Relaxed crystal structures

Ag2BaS2 (I4/mmm), relaxed in r2SCAN+rVV10:
{"group": "I4/mmm", "cell": {"a": 4.048, "c": 13.613}, "sites": [["Ba", "2a", 0, 0, 0], ["Ag", "4d", 0, 0.5, 0.25], ["S", "4e", 0, 0, 0.3779]]}

Ag4BaS3 (P4/mmm), relaxed in r2SCAN+rVV10:
{"group": "P4/mmm", "cell": {"a": 4.091, "c": 10.165}, "sites": [["Ba", "1a", 0, 0, 0], ["Ag", "4i", 0, 0.5, 0.3305], ["S", "2h", 0.5, 0.5, 0.1636], ["S", "1b", 0, 0, 0.5]]}

LiBaAgS2 (I-4m2), relaxed in r2SCAN+rVV10:
{"group": "I-4m2", "cell": {"a": 4.01, "c": 13.242}, "sites": [["Ba", "2a", 0, 0, 0], ["Ag", "2c", 0, 0.5, 0.25], ["Li", "2d", 0, 0.5, 0.75], ["S", "4e", 0, 0, 0.3695]]}

LiBaAgS2 (P42/mmc), relaxed in r2SCAN:
{"group": "P4_2/mmc", "cell": {"a": 4.035, "c": 13.314}, "sites": [["Ba", "2c", 0, 0.5, 0], ["Ag", "2e", 0, 0, 0.25], ["Li", "2f", 0.5, 0.5, 0.25], ["S", "4i", 0, 0.5, 0.369]]}

LiBa2Ag3S4 (Cm), relaxed in r2SCAN+rVV10:
{"group": "Cm", "cell": {"a": 14.012, "b": 4.032, "c": 8.064, "beta": 106.71}, "sites": [["Ba", "2a", 0, 0, 0], ["Ba", "2a", -0.0066, 0, 0.4989], ["Li", "2a", 0.2477, 0, 0.8741], ["Ag", "2a", 0.246, 0, 0.3747], ["Ag", "2a", 0.7454, 0, 0.1234], ["Ag", "2a", 0.7479, 0, 0.6256], ["S", "2a", 0.3677, 0, 0.1764], ["S", "2a", 0.3713, 0, 0.6951], ["S", "2a", 0.6296, 0, 0.8142], ["S", "2a", 0.6152, 0, 0.3116]]}

NaBa2Ag3S4 (P-4m2), relaxed in r2SCAN:
{"group": "P-4m2", "cell": {"a": 4.105, "c": 13.708}, "sites": [["Ag", "1a", 0, 0, 0], ["Ag", "1b", 0.5, 0.5, 0], ["Ag", "1c", 0.5, 0.5, 0.5], ["Na", "1d", 0, 0, 0.5], ["Ba", "2g", 0, 0.5, 0.7524], ["S", "2g", 0, 0.5, 0.1262], ["S", "2g", 0, 0.5, 0.3747]]}

LiBa2Ag3S4 (P-4m2), relaxed in r2SCAN+rVV10:
{"group": "P-4m2", "cell": {"a": 4.031, "c": 13.424}, "sites": [["Ag", "1a", 0, 0, 0], ["Ag", "1b", 0.5, 0.5, 0], ["Ag", "1c", 0.5, 0.5, 0.5], ["Li", "1d", 0, 0, 0.5], ["Ba", "2g", 0, 0.5, 0.746], ["S", "2g", 0, 0.5, 0.1305], ["S", "2g", 0, 0.5, 0.383]]}
